Relaxed structures: Pcca BiGaO3(001) on C2/m AlNbO4(20-1)

3 cells of BiGaO3(001) on 3 of AlNbO4(20-1), with [1-10] along [1-12]; the film is strained by +2.8% and −3.1% in the plane and +0.8% along its normal. The learned potential PET-MAD placed the film on the substrate, for up to three pairs of terminations. DFT then relaxed up to 6 Å on each side of the interface, with the rest of the substrate held and the rest of the film rigid, and the same atoms of each slab alone.

The interface (24 Al, 24 Bi, 24 Ga, 24 Nb and 168 O atoms), relaxed in r2SCAN+rVV10:
264
Lattice="-1.8774 7.3836 0 -11.2646 0 0 0 0 56" pbc="T T F"
O -11.264 5.112 6.923
O -7.509 5.112 6.923
O -3.754 5.112 6.923
Nb -9.386 5.038 7.642
Nb -5.631 5.038 7.642
Nb -1.876 5.038 7.642
O -9.387 3.496 8.538
O -5.632 3.496 8.538
O -1.877 3.496 8.538
O -9.39 6.371 8.804
O -5.635 6.371 8.804
O -1.881 6.371 8.804
O -11.265 1.669 9.471
O -7.51 1.669 9.471
O -3.755 1.669 9.471
Al -9.387 2.072 9.691
Al -5.632 2.072 9.691
Al -1.877 2.072 9.691
Al -11.264 0.053 10.371
Al -7.509 0.053 10.371
Al -3.754 0.053 10.371
O -9.387 0.377 10.57
O -5.632 0.377 10.57
O -1.877 0.377 10.57
O -9.387 2.94 11.279
O -5.633 2.94 11.279
O -1.878 2.94 11.279
O -9.388 5.833 11.324
O -5.633 5.833 11.324
O -1.878 5.833 11.324
O -11.265 0.974 12.162
O -7.51 0.974 12.162
O -3.755 0.974 12.162
Nb -9.387 4.42 12.42
Nb -5.632 4.42 12.42
Nb -1.877 4.42 12.42
Nb -9.388 1.071 12.711
Nb -5.633 1.071 12.711
Nb -1.878 1.071 12.711
O -11.265 4.503 12.981
O -7.51 4.503 12.981
O -3.755 4.503 12.981
O -9.387 2.557 13.838
O -5.632 2.557 13.838
O -1.877 2.557 13.838
O -11.265 7.04 13.809
O -7.51 7.04 13.809
O -3.755 7.04 13.809
O -9.387 5.062 14.511
O -5.632 5.062 14.511
O -1.877 5.062 14.511
Al -11.265 5.431 14.687
Al -7.51 5.431 14.687
Al -3.755 5.431 14.687
Al -9.387 3.363 15.495
Al -5.632 3.363 15.495
Al -1.877 3.363 15.495
O -11.265 3.732 15.671
O -7.51 3.732 15.671
O -3.755 3.732 15.671
O -11.265 6.237 16.344
O -7.51 6.237 16.344
O -3.755 6.237 16.344
O -9.387 1.754 16.373
O -5.632 1.754 16.373
O -1.877 1.754 16.373
O -9.387 4.29 17.202
O -5.632 4.29 17.202
O -1.877 4.29 17.202
Nb -9.387 0.342 17.477
Nb -5.632 0.342 17.477
Nb -1.877 0.342 17.477
Nb -11.265 4.408 17.754
Nb -7.51 4.408 17.754
Nb -3.755 4.408 17.754
O -11.265 0.459 18.029
O -7.51 0.459 18.029
O -3.755 0.459 18.029
O -11.265 2.995 18.858
O -7.51 2.995 18.858
O -3.755 2.995 18.858
O -11.265 5.896 18.887
O -7.51 5.896 18.887
O -3.755 5.896 18.887
O -9.387 1.018 19.56
O -5.632 1.018 19.56
O -1.877 1.018 19.56
Al -11.265 1.387 19.736
Al -7.51 1.387 19.736
Al -3.755 1.387 19.736
Al -11.265 6.702 20.544
Al -7.51 6.702 20.544
Al -3.755 6.702 20.544
O -9.387 7.071 20.721
O -5.632 7.071 20.721
O -1.877 7.071 20.721
O -11.265 2.193 21.394
O -7.51 2.193 21.394
O -3.755 2.193 21.394
O -11.265 5.094 21.423
O -7.51 5.094 21.423
O -3.755 5.094 21.423
O -9.387 0.249 22.247
O -5.629 0.24 22.249
O -1.879 0.243 22.252
Nb -11.269 3.68 22.522
Nb -7.501 3.682 22.525
Nb -3.764 3.683 22.525
Nb -11.263 0.327 22.806
Nb -7.509 0.346 22.796
Nb -3.755 0.354 22.801
O -9.387 3.776 23.057
O -5.629 3.819 23.081
O -1.885 3.763 23.073
O -7.489 1.84 23.928
O -3.769 1.848 23.937
O -9.395 6.306 23.88
O -5.628 6.34 23.92
O -1.866 6.271 23.863
O -11.27 1.763 24.003
O -11.266 4.334 24.62
O -7.522 4.402 24.639
O -3.746 4.415 24.674
Al -9.408 4.679 24.82
Al -1.851 4.68 24.842
Al -5.65 4.759 24.898
Al -7.506 2.708 25.522
Al -3.773 2.726 25.518
Al -11.237 2.635 25.592
O -9.376 3.063 25.735
O -5.637 3.13 25.761
O -1.873 3.078 25.781
O -9.557 5.69 26.374
O -1.723 5.798 26.381
O -5.736 5.809 26.469
O -7.464 1.236 26.576
O -3.819 1.298 26.636
O -11.178 1.323 26.922
Nb -9.371 7.076 27.464
Nb -1.909 7.022 27.635
Nb -5.675 7.202 27.602
O -3.773 6.961 28.098
O -7.629 6.918 28.275
O -10.945 7.205 28.588
O -8.334 3.501 29.39
O -1.666 5.988 29.393
O -3.899 0.757 29.538
Bi -10.142 3.117 30.366
Ga -11.501 6.639 30.37
Bi -5.84 0.552 30.54
Bi -3.413 5.592 30.614
Ga -7.292 4.052 30.746
Ga -2.914 1.529 30.866
O -10.264 5.442 31.021
O -1.466 0.467 31.111
O -5.82 3.054 31.125
O -9.857 0.886 31.242
O -7.382 5.827 31.325
O -2.987 3.284 31.367
O -8.641 3.319 32.019
O -1.767 5.763 31.987
O -4.263 0.852 32.112
O -11.404 2.969 32.508
O -7.097 0.492 32.618
O -4.567 5.441 32.673
Bi -11.378 0.783 32.81
Bi -4.622 3.265 32.907
Bi -9.088 5.714 32.853
Ga -1.177 4.386 33.086
Ga -8.06 1.961 33.166
Ga -5.57 6.871 33.253
O -11.265 5.524 34.12
O -2.486 0.542 34.224
O -6.884 3.039 34.17
O -9.346 1.218 34.282
O -2.427 3.659 34.267
O -6.899 6.129 34.298
Ga -2.46 2.074 35.28
Ga -6.841 4.535 35.28
Ga -11.221 6.996 35.28
Bi -5.902 0.844 35.611
Bi -10.282 3.305 35.611
Bi -3.398 5.766 35.611
O -4.025 1.986 36.232
O -0.891 2.155 36.228
O -8.406 4.448 36.232
O -5.272 4.617 36.228
O -12.787 6.909 36.232
O -9.653 7.078 36.228
O -9.661 1.988 37.222
O -6.527 2.156 37.224
O -2.777 4.449 37.222
O -10.908 4.618 37.224
O -7.157 6.911 37.222
O -4.024 7.079 37.224
Bi -0.27 0.844 37.841
Bi -4.651 3.305 37.841
Bi -9.031 5.766 37.841
Ga -8.094 2.069 38.174
Ga -1.21 4.53 38.174
Ga -5.591 6.991 38.174
O -8.124 0.505 39.207
O -3.69 1.164 39.22
O -1.24 2.966 39.207
O -8.071 3.625 39.22
O -5.621 5.428 39.207
O -12.451 6.086 39.22
Ga -2.46 2.067 40.309
Ga -6.841 4.528 40.309
Ga -11.221 6.989 40.309
Bi -5.897 0.841 40.593
Bi -10.278 3.302 40.593
Bi -3.394 5.764 40.593
O -1.672 0.632 41.174
O -10.114 1.046 41.181
O -6.053 3.094 41.174
O -3.23 3.507 41.181
O -10.434 5.555 41.174
O -7.611 5.968 41.181
O -7.304 0.632 42.244
O -4.483 1.045 42.23
O -11.685 3.093 42.244
O -8.864 3.507 42.23
O -4.801 5.555 42.244
O -1.98 5.968 42.23
Bi -0.263 0.839 42.821
Bi -4.644 3.301 42.821
Bi -9.025 5.762 42.821
Ga -8.089 2.071 43.105
Ga -1.205 4.532 43.105
Ga -5.586 6.994 43.105
O -2.465 0.495 44.196
O -9.297 1.167 44.205
O -6.846 2.957 44.196
O -2.413 3.628 44.205
O -11.226 5.418 44.196
O -6.794 6.089 44.205
Ga -2.604 2.048 45.212
Ga -6.985 4.509 45.212
Ga -11.366 6.97 45.212
Bi -5.976 0.922 45.62
Bi -10.357 3.384 45.62
Bi -3.473 5.845 45.62
O -4.275 2.188 45.94
O -8.656 4.649 45.94
O -13.036 7.11 45.94
O -1.217 2.289 46.42
O -5.598 4.75 46.42
O -9.978 7.211 46.42
O -6.839 2.258 47.113
O -11.22 4.719 47.113
O -4.336 7.18 47.113
O -9.919 2.122 47.387
O -3.035 4.583 47.387
O -7.415 7.045 47.387
Ga -8.316 1.33 47.723
Ga -1.432 3.791 47.723
Ga -5.812 6.252 47.723
Bi -0.535 0.907 48.031
Bi -4.916 3.368 48.031
Bi -9.297 5.83 48.031
O -8.226 0.117 49.046
O -1.341 2.578 49.046
O -5.722 5.039 49.046

The strained slab of Pcca BiGaO3(001) alone (24 Bi, 24 Ga and 72 O atoms), relaxed in r2SCAN+rVV10:
120
Lattice="-1.8774 7.3836 0 -11.2646 0 0 0 0 33.6" pbc="T T F"
O -3.981 1.011 6.99
O -8.362 3.473 6.99
O -12.743 5.935 6.99
Bi -5.777 0.693 8.025
Bi -10.158 3.154 8.024
Bi -3.274 5.616 8.024
Ga -2.917 1.562 8.332
Ga -7.297 4.023 8.332
Ga -11.678 6.484 8.332
O -1.46 0.504 8.655
O -5.841 2.965 8.655
O -10.222 5.426 8.655
O -9.845 0.863 8.908
O -2.961 3.324 8.908
O -7.341 5.785 8.908
O -4.254 0.856 9.626
O -8.635 3.317 9.626
O -1.751 5.778 9.626
O -7.028 0.534 10.139
O -11.409 2.995 10.139
O -4.525 5.457 10.139
Bi -11.45 0.847 10.425
Bi -4.566 3.308 10.425
Bi -8.947 5.769 10.425
Ga -8.043 1.944 10.746
Ga -1.159 4.405 10.746
Ga -5.54 6.866 10.746
O -2.495 0.564 11.765
O -9.341 1.198 11.847
O -6.876 3.026 11.765
O -2.457 3.66 11.847
O -11.256 5.487 11.765
O -6.838 6.121 11.847
Ga -2.453 2.075 12.858
Ga -6.833 4.536 12.858
Ga -11.214 6.997 12.858
Bi -5.895 0.845 13.188
Bi -10.275 3.306 13.188
Bi -3.391 5.767 13.188
O -4.018 1.988 13.809
O -0.884 2.157 13.806
O -8.399 4.449 13.809
O -5.265 4.618 13.806
O -12.78 6.91 13.809
O -9.646 7.079 13.806
O -9.653 1.989 14.8
O -6.52 2.158 14.802
O -2.77 4.451 14.8
O -10.9 4.619 14.802
O -7.15 6.912 14.8
O -4.016 7.08 14.802
Bi -0.263 0.845 15.419
Bi -4.644 3.307 15.419
Bi -9.024 5.768 15.419
Ga -8.087 2.07 15.751
Ga -1.203 4.531 15.751
Ga -5.584 6.992 15.751
O -8.117 0.506 16.784
O -3.683 1.165 16.798
O -1.233 2.968 16.784
O -8.064 3.626 16.798
O -5.614 5.429 16.784
O -12.444 6.088 16.798
Ga -2.453 2.068 17.887
Ga -6.833 4.529 17.887
Ga -11.214 6.99 17.887
Bi -5.89 0.842 18.171
Bi -10.271 3.304 18.171
Bi -3.387 5.765 18.171
O -1.665 0.634 18.752
O -10.107 1.047 18.758
O -6.046 3.095 18.752
O -3.223 3.509 18.758
O -10.427 5.556 18.752
O -7.604 5.97 18.758
O -7.297 0.633 19.821
O -4.476 1.046 19.808
O -11.678 3.095 19.821
O -8.857 3.508 19.808
O -4.794 5.556 19.821
O -1.973 5.969 19.808
Bi -0.256 0.841 20.398
Bi -4.637 3.302 20.398
Bi -9.018 5.763 20.398
Ga -8.082 2.072 20.683
Ga -1.198 4.534 20.683
Ga -5.579 6.995 20.683
O -2.458 0.497 21.774
O -9.29 1.168 21.783
O -6.838 2.958 21.774
O -2.406 3.629 21.783
O -11.219 5.419 21.774
O -6.787 6.09 21.783
Ga -2.597 2.049 22.79
Ga -6.978 4.51 22.79
Ga -11.358 6.971 22.79
Bi -5.969 0.923 23.198
Bi -10.35 3.385 23.198
Bi -3.466 5.846 23.198
O -4.268 2.189 23.517
O -8.649 4.65 23.517
O -13.029 7.111 23.517
O -1.21 2.29 23.998
O -5.59 4.751 23.998
O -9.971 7.212 23.998
O -6.832 2.259 24.691
O -11.213 4.72 24.691
O -4.329 7.181 24.691
O -9.911 2.123 24.965
O -3.028 4.584 24.965
O -7.408 7.046 24.965
Ga -8.308 1.331 25.301
Ga -1.424 3.792 25.301
Ga -5.805 6.253 25.301
Bi -0.528 0.908 25.609
Bi -4.909 3.37 25.609
Bi -9.29 5.831 25.609
O -8.218 0.118 26.624
O -1.334 2.579 26.624
O -5.715 5.04 26.624
